Relaxed structures: Fm-3m Pt(111) on P-3m1 Ge2Sb2Te5(0001)

7 cells of Pt(111) on 3 of Ge2Sb2Te5(0001), with [2-31] along [1-100]; the film is strained by −0.2% and −0.2% in the plane and +0.4% along its normal. The learned potential PET-MAD placed the film on the substrate, for up to three pairs of terminations. DFT then relaxed up to 6 Å on each side of the interface, with the rest of the substrate held and the rest of the film rigid, and the same atoms of each slab alone.

The interface (Ge12Pt42Sb12Te30), relaxed in r2SCAN+rVV10:
96
Lattice="0 7.3495 0 -6.3649 -3.6748 0 0 0 60.48" pbc="T T F"
Te -4.24 -2.448 7.599
Te -6.362 1.227 7.599
Te -2.118 1.227 7.599
Sb -6.359 -3.671 9.305
Sb -4.238 0.004 9.305
Sb -2.116 3.679 9.305
Te -6.363 -1.223 11.321
Te -2.12 -1.223 11.321
Te -4.241 2.452 11.321
Ge -4.243 -2.45 12.981
Ge -2.122 1.225 12.981
Ge 0 4.9 12.981
Te -4.243 0 14.7
Te 0 0 14.7
Te -2.122 3.675 14.7
Ge -2.122 -1.225 16.418
Ge -4.243 2.45 16.418
Ge 0 2.45 16.418
Te -4.243 -2.45 18.078
Te -2.122 1.225 18.078
Te 0 4.9 18.078
Sb -4.243 0 20.107
Sb 0 0 20.107
Sb -2.122 3.675 20.107
Te -2.122 -1.225 21.81
Te -4.243 2.45 21.81
Te 0 2.45 21.81
Te -4.243 -2.45 24.92
Te -2.122 1.225 24.92
Te 0 4.9 24.92
Sb -4.243 0 26.623
Sb 0 0 26.623
Sb -2.122 3.675 26.623
Te -2.122 -1.225 28.652
Te -4.243 2.45 28.652
Te 0 2.45 28.652
Ge -4.243 -2.45 30.311
Ge -2.122 1.225 30.311
Ge 0 4.9 30.311
Te -4.243 0 32.03
Te 0 0 32.03
Te -2.122 3.675 32.03
Ge -2.122 -1.225 33.749
Ge -4.243 2.45 33.749
Ge 0 2.45 33.749
Te -2.154 1.222 35.39
Te -6.351 1.252 35.394
Te -4.23 4.872 35.393
Sb -4.24 -0.088 37.437
Sb -0.086 0.035 37.437
Sb -2.054 3.724 37.435
Te -4.247 2.449 38.951
Te -0.005 2.447 39.366
Te -2.126 6.119 39.363
Pt -6.058 -2.828 41.513
Pt -5.143 -0.161 41.512
Pt -2.427 0.355 41.527
Pt -4.25 2.445 41.487
Pt -1.546 2.972 41.511
Pt -3.349 5.068 41.525
Pt -0.602 5.588 41.527
Pt -4.854 -1.754 43.842
Pt -3.961 0.865 43.809
Pt -1.223 1.387 43.84
Pt -5.767 2.977 43.812
Pt -3.034 3.487 43.807
Pt -0.319 4.02 43.842
Pt -2.131 -1.231 43.867
Pt -3.645 -0.695 46.105
Pt -0.903 -0.184 46.106
Pt -5.462 1.397 46.089
Pt -2.734 1.915 46.087
Pt -0.005 2.444 46.099
Pt -4.544 4.018 46.088
Pt -1.831 4.536 46.106
Pt -6.067 -2.809 48.348
Pt -5.158 -0.184 48.348
Pt -2.43 0.341 48.348
Pt -4.248 2.441 48.348
Pt -1.521 2.966 48.348
Pt -3.339 5.066 48.348
Pt -0.611 5.591 48.348
Pt -4.856 -1.76 50.605
Pt -3.947 0.865 50.605
Pt -1.219 1.39 50.605
Pt -5.766 2.965 50.605
Pt -3.038 3.49 50.605
Pt -0.31 4.015 50.605
Pt -2.128 6.115 50.605
Pt -3.649 -0.709 52.901
Pt -0.921 -0.184 52.901
Pt -5.467 1.391 52.901
Pt -2.739 1.916 52.901
Pt -0.011 2.441 52.901
Pt -4.558 4.015 52.901
Pt -1.83 4.54 52.901

The strained slab of Fm-3m Pt(111) alone (Pt42), relaxed in r2SCAN+rVV10:
42
Lattice="0 7.3495 0 -6.3649 -3.6748 0 0 0 25.6" pbc="T T F"
Pt -6.068 -2.811 7.119
Pt -5.159 -0.186 7.119
Pt -2.431 0.339 7.119
Pt -4.249 2.439 7.119
Pt -1.521 2.964 7.119
Pt -3.34 5.064 7.119
Pt -0.612 5.589 7.119
Pt -4.854 -1.764 9.415
Pt -3.945 0.861 9.415
Pt -1.217 1.386 9.415
Pt -5.763 2.961 9.415
Pt -3.036 3.486 9.415
Pt -0.308 4.011 9.415
Pt -2.126 6.111 9.415
Pt -3.641 -0.714 11.672
Pt -0.913 -0.188 11.672
Pt -5.459 1.386 11.672
Pt -2.732 1.911 11.672
Pt -0.004 2.436 11.672
Pt -4.55 4.011 11.672
Pt -1.822 4.536 11.672
Pt -6.063 -2.813 13.928
Pt -5.154 -0.188 13.928
Pt -2.426 0.337 13.928
Pt -4.244 2.437 13.928
Pt -1.516 2.962 13.928
Pt -3.335 5.062 13.928
Pt -0.607 5.587 13.928
Pt -4.852 -1.764 16.185
Pt -3.943 0.861 16.185
Pt -1.215 1.386 16.185
Pt -5.761 2.961 16.185
Pt -3.034 3.486 16.185
Pt -0.306 4.011 16.185
Pt -2.124 6.111 16.185
Pt -3.644 -0.714 18.481
Pt -0.917 -0.189 18.481
Pt -5.463 1.386 18.481
Pt -2.735 1.911 18.481
Pt -0.007 2.436 18.481
Pt -4.554 4.011 18.481
Pt -1.826 4.536 18.481
